Relaxed point defects in Dy2O3 (C2/m)

Each is one defect in a periodic cell, named by the atoms that it adds and removes. Nearby atoms may have rearranged, and its site needn't be the most stable one. Unless it was free, the lattice is the bulk crystal's, which may come from another functional.

F in place of one O atom (Dy30FO44, charge -1), loosely relaxed in r2SCAN:
75
Lattice="-5.4478 1.7428 -8.4659 1.5075 -6.971 -8.4628 -6.9552 -8.7138 -0.0031" pbc="T T T"
O -3.934 -5.216 -16.868
Dy -8.467 -10.463 -15.773
Dy -4.648 -7.035 -15.384
O -9.572 -12.219 -14.602
O -4.853 -8.774 -14.054
O -4.855 -5.496 -13.942
O -7.416 -10.476 -13.744
O -7.403 -6.968 -13.747
Dy -2.774 -5.166 -12.861
Dy -9.839 -10.526 -12.832
Dy -6.611 -12.191 -12.585
Dy -6.606 -8.715 -12.626
Dy -6.601 -5.173 -12.601
O -8.92 -8.716 -11.69
O -2.026 -6.959 -11.668
O -8.923 -12.204 -11.615
O -4.528 -8.718 -11.383
O -4.502 -1.523 -11.363
F -4.42 -5.402 -11.255
O -6.767 -10.458 -10.867
O -6.774 -6.946 -10.874
O -6.829 -13.964 -10.849
O -6.776 -3.511 -10.82
Dy -4.647 -3.384 -10.205
Dy -4.653 -10.509 -10.107
Dy -11.715 -8.64 -9.997
Dy -4.77 -7.116 -9.917
Dy -7.924 -8.729 -9.675
Dy -7.871 -12.21 -9.609
Dy -0.965 -6.965 -9.632
Dy -7.881 -5.23 -9.642
O -9.918 -5.228 -8.76
O -2.977 -3.496 -8.761
O -2.964 -10.452 -8.728
O -9.928 -8.723 -8.747
O -2.965 -6.987 -8.72
O -5.44 -12.139 -8.513
O -5.441 -8.704 -8.485
O -5.46 -5.284 -8.486
O -5.439 -1.8 -8.546
O -7.929 -10.442 -8.233
O -0.96 -8.728 -8.215
O -7.931 -6.991 -8.232
O -0.942 -5.24 -8.172
O -7.939 -3.492 -8.208
Dy -2.974 -8.728 -7.279
Dy -9.978 -6.975 -7.344
Dy -3.011 -5.228 -7.333
Dy -2.974 -1.761 -7.303
Dy -6.149 -10.428 -6.962
Dy -6.155 -3.513 -6.956
Dy -6.233 -6.964 -6.854
Dy 0.658 -5.296 -6.619
O -4.081 -10.443 -6.105
O -4.124 -6.98 -6.095
O -4.087 -3.502 -6.101
O -4.059 -0.027 -6.124
O -6.389 -12.048 -5.618
O -6.392 -8.718 -5.566
O -6.384 -5.217 -5.571
O -1.93 -5.243 -5.352
O -8.927 -6.961 -5.282
O -1.966 -1.763 -5.26
Dy -4.313 -5.245 -4.365
Dy -4.308 -8.733 -4.335
Dy -4.283 -1.746 -4.349
Dy -8.121 -8.737 -4.131
Dy -1.035 -3.548 -4.132
O -3.459 -6.966 -3.243
O -3.575 -3.518 -3.17
O -6.039 -8.669 -2.89
O -6.044 -5.288 -2.932
O -1.391 -1.726 -2.386
Dy -6.287 -6.966 -1.501
Dy -2.446 -3.496 -1.181

F in place of one O atom (Dy60FO89, charge +1), relaxed in r2SCAN:
150
Lattice="-5.4478 8.7138 -8.4659 -5.4478 -8.7138 -8.4659 -13.9104 0 -0.0063" pbc="T T T"
O -10.887 0.001 -16.894
O -20.32 0.001 -16.685
Dy -22.359 0.001 -15.814
Dy -18.577 0.001 -15.369
O -9.535 -1.736 -14.546
O -16.49 0.001 -14.543
O -9.534 1.739 -14.546
O -18.776 -1.734 -14.035
O -18.776 1.736 -14.035
O -11.78 0.002 -13.904
O -14.329 -1.749 -13.769
O -14.329 1.751 -13.769
O -21.325 0.001 -13.731
Dy -9.631 0.001 -12.864
Dy -9.744 -3.484 -12.792
Dy -16.72 -1.75 -12.818
Dy -16.72 1.752 -12.818
Dy -9.744 3.487 -12.791
Dy -13.538 -3.483 -12.587
Dy -20.488 -1.747 -12.589
Dy -13.652 0.001 -12.639
Dy -20.489 1.749 -12.589
Dy -13.538 3.485 -12.588
O -15.911 -3.473 -11.657
O -15.917 0.001 -11.68
O -15.912 3.476 -11.657
O -8.976 -5.23 -11.645
O -8.994 -1.726 -11.64
O -8.989 1.729 -11.642
O -8.976 5.233 -11.644
O -18.438 -5.224 -11.37
O -11.477 -3.479 -11.353
O -18.437 -1.745 -11.38
O -18.437 1.747 -11.38
O -11.476 3.48 -11.352
O -18.438 5.226 -11.371
F -11.406 0.002 -11.295
O -13.745 -5.222 -10.861
O -20.715 -3.477 -10.865
O -13.713 -1.694 -10.891
O -20.71 0.001 -10.867
O -13.714 1.697 -10.891
O -20.715 3.48 -10.864
O -13.744 5.224 -10.861
Dy -11.645 -5.252 -10.062
Dy -18.617 0.001 -10.052
Dy -11.644 5.254 -10.063
Dy -18.621 -6.963 -10.043
Dy -18.622 -3.482 -10.044
Dy -18.622 3.484 -10.045
Dy -18.621 6.965 -10.043
Dy -11.692 -1.832 -9.943
Dy -11.695 1.834 -9.941
Dy -14.842 -6.968 -9.637
Dy -7.889 -5.228 -9.617
Dy -14.859 -3.491 -9.634
Dy -7.89 -1.739 -9.619
Dy -14.838 0.001 -9.631
Dy -7.89 1.741 -9.619
Dy -14.86 3.493 -9.634
Dy -7.889 5.23 -9.617
Dy -14.842 6.97 -9.637
O -16.872 -6.963 -8.731
O -9.923 -5.22 -8.717
O -16.879 -3.485 -8.726
O -9.918 -1.744 -8.706
O -16.873 0.001 -8.733
O -9.918 1.746 -8.707
O -16.88 3.488 -8.726
O -9.923 5.222 -8.717
O -16.872 6.966 -8.731
O -12.39 -6.965 -8.473
O -12.396 -3.457 -8.484
O -19.353 -1.741 -8.474
O -12.398 0.002 -8.477
O -19.354 1.743 -8.475
O -12.397 3.459 -8.484
O -5.448 5.236 -8.45
O -12.39 6.967 -8.474
O -5.448 -5.234 -8.45
O -7.917 -6.974 -8.2
O -14.875 -5.219 -8.22
O -7.915 -3.484 -8.206
O -14.866 -1.745 -8.231
O -7.924 0.001 -8.207
O -14.866 1.747 -8.231
O -7.915 3.486 -8.206
O -14.875 5.221 -8.22
O -7.917 6.976 -8.2
Dy -9.961 -6.968 -7.319
Dy -16.91 -5.227 -7.304
Dy -9.938 -3.489 -7.284
Dy -16.904 -1.74 -7.314
Dy -9.959 0.002 -7.292
Dy -16.904 1.743 -7.314
Dy -9.938 3.491 -7.284
Dy -16.91 5.23 -7.304
Dy -9.961 6.971 -7.319
Dy -6.192 -6.98 -6.851
Dy -13.147 -5.232 -6.884
Dy -6.182 -3.488 -6.875
Dy -6.184 0.001 -6.885
Dy -6.182 3.49 -6.876
Dy -13.146 5.234 -6.885
Dy -6.193 6.982 -6.851
Dy -13.175 -1.739 -6.841
Dy -13.177 1.742 -6.839
O -11.054 -5.227 -6.076
O -4.084 -3.482 -6.07
O -11.062 -1.747 -6.07
O -4.082 0.001 -6.078
O -11.062 1.75 -6.07
O -4.084 3.484 -6.071
O -11.054 5.228 -6.076
O -13.322 -3.498 -5.555
O -6.36 -1.74 -5.56
O -6.36 1.743 -5.56
O -13.322 3.501 -5.554
O -6.353 -5.229 -5.541
O -13.317 0.001 -5.535
O -6.353 5.231 -5.541
O -15.832 -5.233 -5.278
O -8.867 -3.491 -5.278
O -15.802 -1.742 -5.299
O -8.88 0.001 -5.281
O -15.8 1.744 -5.3
O -8.867 3.492 -5.278
O -15.833 5.235 -5.278
Dy -11.257 -3.487 -4.334
Dy -4.295 -1.74 -4.345
Dy -11.254 0.001 -4.324
Dy -4.295 1.742 -4.345
Dy -11.257 3.489 -4.334
Dy -15.055 -3.487 -4.125
Dy -8.095 -1.74 -4.134
Dy -15.055 0.001 -4.115
Dy -8.095 1.742 -4.134
Dy -15.056 3.489 -4.125
O -10.471 -1.747 -3.187
O -3.515 0.002 -3.191
O -10.471 1.75 -3.188
O -6.031 -1.736 -2.921
O -12.989 0.001 -2.892
O -6.031 1.738 -2.921
O -15.265 -1.743 -2.392
O -8.303 0.001 -2.397
O -15.265 1.745 -2.392
Dy -6.206 0.001 -1.599
Dy -2.445 0.001 -1.157
O -4.478 0.001 -0.264

F in place of one O atom (Dy30FO44, charge +1), relaxed in HSE06:
75
Lattice="-5.4478 1.7428 -8.4659 1.5075 -6.971 -8.4628 -6.9552 -8.7138 -0.0031" pbc="T T T"
O -3.927 -5.231 -16.907
Dy -8.438 -10.462 -15.779
Dy -4.681 -6.95 -15.315
O -9.531 -12.201 -14.566
O -4.853 -8.701 -14.018
O -4.827 -5.227 -13.924
O -7.347 -10.456 -13.759
O -7.376 -6.977 -13.773
Dy -2.663 -5.229 -12.878
Dy -9.747 -10.457 -12.8
Dy -6.587 -12.194 -12.59
Dy -6.59 -8.711 -12.598
Dy -6.707 -5.226 -12.648
O -8.973 -12.211 -11.668
O -8.949 -8.707 -11.675
O -2.032 -6.962 -11.66
O -4.523 -8.726 -11.357
O -4.521 -1.734 -11.352
F -4.442 -5.22 -11.3
O -6.807 -13.949 -10.862
O -6.797 -10.467 -10.869
O -6.753 -6.928 -10.9
O -6.757 -3.527 -10.896
Dy -4.712 -10.486 -10.055
Dy -11.678 -8.691 -10.05
Dy -4.741 -7.067 -9.965
Dy -4.749 -3.386 -9.946
Dy -7.894 -12.207 -9.627
Dy -7.909 -8.726 -9.644
Dy -0.946 -6.969 -9.629
Dy -7.886 -5.226 -9.645
O -2.973 -10.457 -8.725
O -9.926 -8.725 -8.739
O -2.964 -6.977 -8.722
O -9.918 -5.224 -8.749
O -2.961 -3.48 -8.717
O -5.454 -12.204 -8.466
O -5.434 -8.685 -8.499
O -5.438 -5.23 -8.49
O -5.449 -1.769 -8.488
O -7.914 -10.449 -8.225
O -0.953 -8.718 -8.213
O -7.914 -6.977 -8.244
O -0.963 -5.236 -8.207
O -7.913 -3.485 -8.24
Dy -9.95 -6.97 -7.364
Dy -2.992 -8.724 -7.311
Dy -3.01 -5.227 -7.32
Dy -2.981 -1.74 -7.292
Dy -6.185 -10.479 -6.882
Dy -6.194 -6.975 -6.879
Dy 0.769 -5.24 -6.859
Dy -6.218 -3.483 -6.852
O -4.1 -10.46 -6.086
O -4.105 -6.977 -6.089
O -4.118 -3.484 -6.084
O -4.088 0.002 -6.102
O -6.362 -12.206 -5.554
O -6.378 -8.721 -5.575
O -6.38 -5.242 -5.566
O -8.922 -6.975 -5.273
O -1.944 -5.219 -5.303
O -1.926 -1.748 -5.273
Dy -4.321 -8.722 -4.355
Dy -4.316 -5.225 -4.354
Dy -4.299 -1.748 -4.333
Dy -8.089 -8.726 -4.13
Dy -1.144 -3.491 -4.127
O -3.492 -6.975 -3.239
O -3.512 -3.499 -3.197
O -6.036 -8.706 -2.91
O -6.036 -5.241 -2.914
O -1.355 -1.736 -2.4
Dy -6.237 -6.968 -1.576
Dy -2.463 -3.477 -1.166

F in place of one O atom (Dy30FO44, charge -1), relaxed in HSE06:
75
Lattice="-5.4478 1.7428 -8.4659 1.5075 -6.971 -8.4628 -6.9552 -8.7138 -0.0031" pbc="T T T"
O -3.929 -5.229 -16.878
Dy -8.464 -10.462 -15.777
Dy -4.642 -7.037 -15.382
O -9.581 -12.223 -14.599
O -4.852 -8.775 -14.061
O -4.858 -5.489 -13.954
O -7.419 -10.48 -13.745
O -7.406 -6.974 -13.746
Dy -2.779 -5.17 -12.858
Dy -9.84 -10.523 -12.827
Dy -6.617 -12.191 -12.59
Dy -6.611 -8.719 -12.631
Dy -6.603 -5.175 -12.609
O -8.916 -8.71 -11.691
O -2.02 -6.96 -11.672
O -8.927 -12.205 -11.616
O -4.528 -8.716 -11.377
O -4.502 -1.529 -11.354
F -4.417 -5.409 -11.235
O -6.767 -10.46 -10.865
O -6.773 -6.948 -10.865
O -6.831 -13.962 -10.839
O -6.767 -3.508 -10.819
Dy -4.647 -3.377 -10.205
Dy -4.657 -10.511 -10.115
Dy -11.721 -8.638 -9.999
Dy -4.781 -7.123 -9.906
Dy -7.93 -8.729 -9.674
Dy -7.871 -12.211 -9.605
Dy -0.964 -6.968 -9.628
Dy -7.881 -5.23 -9.636
O -9.919 -5.23 -8.754
O -2.974 -3.498 -8.761
O -2.964 -10.45 -8.728
O -9.931 -8.724 -8.748
O -2.965 -6.989 -8.718
O -5.435 -12.128 -8.525
O -5.442 -8.703 -8.484
O -5.463 -5.294 -8.475
O -5.443 -1.789 -8.54
O -7.931 -10.443 -8.236
O -0.957 -8.727 -8.216
O -7.932 -6.992 -8.231
O -0.947 -5.24 -8.174
O -7.938 -3.49 -8.212
Dy -2.968 -8.726 -7.28
Dy -9.978 -6.979 -7.346
Dy -3.011 -5.231 -7.339
Dy -2.976 -1.759 -7.309
Dy -6.138 -10.423 -6.97
Dy -6.142 -3.515 -6.964
Dy -6.228 -6.965 -6.849
Dy 0.658 -5.298 -6.619
O -4.079 -10.435 -6.112
O -4.125 -6.978 -6.096
O -4.082 -3.507 -6.107
O -4.06 -0.032 -6.132
O -6.387 -12.046 -5.63
O -6.391 -8.719 -5.568
O -6.384 -5.215 -5.576
O -1.924 -5.243 -5.352
O -8.93 -6.958 -5.281
O -1.972 -1.757 -5.26
Dy -4.313 -5.245 -4.359
Dy -4.301 -8.728 -4.327
Dy -4.279 -1.747 -4.343
Dy -8.127 -8.733 -4.135
Dy -1.029 -3.543 -4.142
O -3.453 -6.96 -3.242
O -3.581 -3.521 -3.168
O -6.038 -8.67 -2.883
O -6.047 -5.29 -2.929
O -1.39 -1.721 -2.381
Dy -6.297 -6.963 -1.494
Dy -2.446 -3.493 -1.18

One O vacancy (Dy30O44), loosely relaxed in r2SCAN:
74
Lattice="-5.4478 1.7428 -8.4659 1.5075 -6.971 -8.4628 -6.9552 -8.7138 -0.0031" pbc="T T T"
Dy -8.463 -10.451 -15.773
Dy -4.723 -7.009 -15.302
O -9.558 -12.185 -14.522
O -4.859 -8.761 -14.005
O -4.861 -5.226 -14.033
O -7.333 -6.978 -13.759
O -7.398 -10.455 -13.735
Dy -9.744 -10.463 -12.809
Dy -2.796 -5.226 -12.814
Dy -6.599 -12.196 -12.593
Dy -6.593 -8.725 -12.585
Dy -6.581 -5.232 -12.596
O -8.96 -12.205 -11.651
O -1.997 -6.973 -11.667
O -9.006 -8.714 -11.634
O -4.523 -8.703 -11.369
O -4.527 -5.246 -11.38
O -4.532 -1.788 -11.383
O -6.774 -13.923 -10.873
O -6.806 -10.439 -10.857
O -6.814 -6.971 -10.865
O -6.806 -3.512 -10.859
Dy -11.626 -8.753 -10.09
Dy -4.71 -10.438 -10.037
Dy -4.718 -6.973 -10.04
Dy -4.706 -3.507 -10.046
Dy -7.882 -12.198 -9.629
Dy -7.909 -8.711 -9.623
Dy -0.942 -6.97 -9.645
Dy -7.907 -5.232 -9.626
O -2.959 -10.45 -8.727
O -9.937 -8.712 -8.712
O -2.973 -6.971 -8.723
O -9.936 -5.234 -8.71
O -2.964 -3.494 -8.721
O -5.438 -12.155 -8.463
O -5.444 -8.708 -8.463
O -5.446 -5.237 -8.468
O -5.451 -1.79 -8.465
O -7.929 -10.453 -8.212
O -0.957 -8.71 -8.22
O -7.92 -6.974 -8.212
O -0.956 -5.233 -8.219
O -7.934 -3.494 -8.208
Dy -2.986 -8.712 -7.307
Dy -9.95 -6.973 -7.288
Dy -2.983 -5.237 -7.308
Dy -3.008 -1.749 -7.303
Dy -6.19 -10.438 -6.884
Dy -6.178 -6.974 -6.89
Dy -6.186 -3.506 -6.894
Dy 0.738 -5.194 -6.846
O -4.089 -10.436 -6.076
O -4.082 -6.973 -6.069
O -4.088 -3.505 -6.077
O -4.115 -0.021 -6.058
O -6.364 -8.7 -5.552
O -6.37 -5.242 -5.564
O -6.361 -12.16 -5.55
O -8.892 -6.973 -5.269
O -1.893 -5.232 -5.294
O -1.929 -1.74 -5.282
Dy -4.311 -8.714 -4.339
Dy -4.301 -5.22 -4.349
Dy -4.295 -1.75 -4.34
Dy -8.096 -8.718 -4.117
Dy -1.149 -3.483 -4.123
O -3.575 -6.967 -3.164
O -3.495 -3.49 -3.197
O -6.034 -8.721 -2.901
O -6.036 -5.181 -2.928
O -1.333 -1.761 -2.41
Dy -6.163 -6.937 -1.636
Dy -2.428 -3.492 -1.159

One O vacancy (Dy30O44, charge -2, atomic moments summing to 1.3 μB), relaxed in r2SCAN:
74
Lattice="-5.4478 1.7428 -8.4659 1.5075 -6.971 -8.4628 -6.9552 -8.7138 -0.0031" pbc="T T T"
Dy -8.448 -10.464 -15.757
Dy -4.727 -7.015 -15.285
O -9.564 -12.18 -14.565
O -4.916 -5.237 -14.108
O -4.874 -8.824 -14.044
O -7.353 -7.006 -13.774
O -7.407 -10.461 -13.729
Dy -9.784 -10.482 -12.811
Dy -2.922 -5.236 -12.757
Dy -6.598 -12.197 -12.603
Dy -6.553 -8.71 -12.58
Dy -6.577 -5.227 -12.628
O -8.929 -8.7 -11.66
O -1.973 -7.003 -11.652
O -8.961 -12.177 -11.646
O -4.51 -1.613 -11.352
O -4.504 -8.836 -11.349
O -6.803 -13.935 -10.859
O -6.809 -10.472 -10.845
O -6.772 -6.975 -10.816
O -6.764 -3.495 -10.821
Dy -4.627 -6.956 -10.18
Dy -4.612 -3.488 -10.205
Dy -4.738 -10.489 -9.993
Dy -11.696 -8.68 -9.983
Dy -7.936 -12.213 -9.649
Dy -7.886 -8.71 -9.627
Dy -0.965 -6.961 -9.628
Dy -7.855 -5.237 -9.634
O -2.954 -10.473 -8.724
O -9.917 -8.7 -8.71
O -2.988 -7.021 -8.717
O -9.91 -5.233 -8.729
O -2.999 -3.443 -8.717
O -5.452 -15.658 -8.463
O -5.445 -12.212 -8.458
O -5.439 -5.258 -8.484
O -5.473 -8.768 -8.438
O -5.473 -1.716 -8.446
O -7.934 -10.464 -8.221
O -0.97 -8.719 -8.21
O -7.933 -6.974 -8.193
O -0.985 -5.222 -8.213
O -7.925 -3.497 -8.205
Dy -3.001 -8.733 -7.303
Dy -9.98 -6.964 -7.268
Dy -3.019 -5.233 -7.349
Dy -3 -1.736 -7.293
Dy -6.125 -3.51 -6.973
Dy -6.218 -10.415 -6.871
Dy -6.159 -6.968 -6.924
Dy 0.714 -5.201 -6.821
O -4.106 -10.446 -6.086
O -4.075 -6.97 -6.079
O -4.068 -3.497 -6.083
O -4.11 -0.02 -6.087
O -6.373 -12.127 -5.569
O -6.353 -5.228 -5.578
O -6.355 -8.681 -5.541
O -8.863 -6.964 -5.289
O -1.892 -5.204 -5.334
O -1.88 -1.729 -5.301
Dy -4.295 -8.721 -4.327
Dy -4.293 -5.219 -4.346
Dy -4.343 -1.718 -4.34
Dy -8.117 -8.703 -4.119
Dy -1.11 -3.499 -4.118
O -3.482 -6.969 -3.207
O -3.463 -3.499 -3.21
O -6.024 -8.7 -2.888
O -6.02 -5.239 -2.904
O -1.361 -1.73 -2.374
Dy -6.235 -6.969 -1.545
Dy -2.422 -3.491 -1.163

One O vacancy (Dy30O44, charge -1, atomic moments summing to 0.7 μB), relaxed in r2SCAN:
74
Lattice="-5.4478 1.7428 -8.4659 1.5075 -6.971 -8.4628 -6.9552 -8.7138 -0.0031" pbc="T T T"
O -3.946 -5.211 -16.893
Dy -8.456 -10.462 -15.762
Dy -4.678 -7.012 -15.349
O -9.565 -12.2 -14.555
O -4.855 -8.753 -14.025
O -4.877 -5.339 -14.004
O -7.387 -10.466 -13.742
O -7.384 -6.994 -13.748
Dy -9.795 -10.492 -12.81
Dy -2.854 -5.205 -12.775
Dy -6.597 -12.196 -12.587
Dy -6.595 -8.721 -12.595
Dy -6.613 -5.21 -12.611
O -8.938 -8.716 -11.661
O -1.994 -6.983 -11.672
O -8.929 -12.192 -11.642
O -4.51 -8.721 -11.366
O -4.513 -1.621 -11.354
O -6.785 -10.453 -10.853
O -6.808 -13.95 -10.847
O -6.777 -6.964 -10.85
O -6.774 -3.495 -10.824
Dy -4.635 -3.488 -10.187
Dy -4.702 -10.461 -10.042
Dy -11.684 -8.682 -10.005
Dy -4.692 -6.986 -10.042
Dy -7.897 -12.207 -9.622
Dy -7.893 -8.712 -9.632
Dy -0.958 -6.964 -9.625
Dy -7.873 -5.229 -9.627
O -2.961 -10.462 -8.718
O -9.92 -8.703 -8.714
O -2.975 -6.997 -8.71
O -9.917 -5.233 -8.722
O -2.985 -3.465 -8.733
O -5.451 -12.195 -8.465
O -5.459 -8.726 -8.456
O -5.436 -5.257 -8.465
O -5.469 -1.727 -8.459
O -7.928 -10.454 -8.221
O -0.972 -8.715 -8.206
O -7.925 -6.973 -8.208
O -0.973 -5.23 -8.193
O -7.928 -3.492 -8.203
Dy -3 -8.725 -7.29
Dy -9.965 -6.97 -7.281
Dy -3.023 -5.226 -7.334
Dy -2.993 -1.744 -7.303
Dy -6.192 -10.439 -6.893
Dy -6.198 -6.969 -6.871
Dy -6.152 -3.494 -6.934
Dy 0.71 -5.258 -6.777
O -4.098 -10.457 -6.08
O -4.096 -6.972 -6.072
O -4.079 -3.488 -6.08
O -4.085 -0.02 -6.083
O -6.378 -12.141 -5.581
O -6.355 -5.215 -5.559
O -6.361 -8.712 -5.543
O -8.842 -6.962 -5.294
O -1.91 -5.216 -5.317
O -1.908 -1.748 -5.282
Dy -4.301 -8.726 -4.324
Dy -4.302 -5.23 -4.344
Dy -4.29 -1.746 -4.342
Dy -8.111 -8.714 -4.121
Dy -1.096 -3.505 -4.117
O -3.494 -6.966 -3.199
O -3.505 -3.5 -3.188
O -6.03 -8.693 -2.884
O -6.029 -5.237 -2.9
O -1.365 -1.729 -2.376
Dy -6.239 -6.962 -1.537
Dy -2.427 -3.49 -1.157
